Relaxed crystal structures

InSb (P63mc), relaxed in HSE06+D3:
{"group": "P6_3mc", "cell": {"a": 4.545, "c": 7.473}, "sites": [["In", "2b", "1/3", "2/3", 0], ["Sb", "2b", "1/3", "2/3", 0.3739]]}

GaSb (P63mc), relaxed in HSE06+D3:
{"group": "P6_3mc", "cell": {"a": 4.26, "c": 7.035}, "sites": [["Ga", "2b", "1/3", "2/3", 0], ["Sb", "2b", "1/3", "2/3", 0.3735]]}

GeSi (P63mc), relaxed in HSE06+D3:
{"group": "P6_3mc", "cell": {"a": 3.87, "c": 6.387}, "sites": [["Si", "2b", "1/3", "2/3", 0], ["Ge", "2b", "1/3", "2/3", 0.3742]]}

GeTe (P63mc), relaxed in HSE06+D3:
{"group": "P6_3mc", "cell": {"a": 3.855, "c": 10.726}, "sites": [["Ge", "2b", "1/3", "2/3", 0], ["Te", "2b", "1/3", "2/3", 0.355]]}

SbAs (P63mc), relaxed in HSE06+D3:
{"group": "P6_3mc", "cell": {"a": 3.77, "c": 10.645}, "sites": [["Sb", "2b", "1/3", "2/3", 0], ["As", "2b", "1/3", "2/3", 0.3592]]}

SnGe (P63mc), relaxed in HSE06+D3:
{"group": "P6_3mc", "cell": {"a": 4.262, "c": 7.025}, "sites": [["Sn", "2b", "1/3", "2/3", 0], ["Ge", "2b", "1/3", "2/3", 0.3741]]}

SnSi (P63mc), relaxed in HSE06+D3:
{"group": "P6_3mc", "cell": {"a": 4.183, "c": 6.903}, "sites": [["Sn", "2b", "1/3", "2/3", 0], ["Si", "2b", "1/3", "2/3", 0.3739]]}

GaAs (P63mc), relaxed in HSE06+D3:
{"group": "P6_3mc", "cell": {"a": 3.952, "c": 6.523}, "sites": [["Ga", "2b", "1/3", "2/3", 0], ["As", "2b", "1/3", "2/3", 0.3737]]}
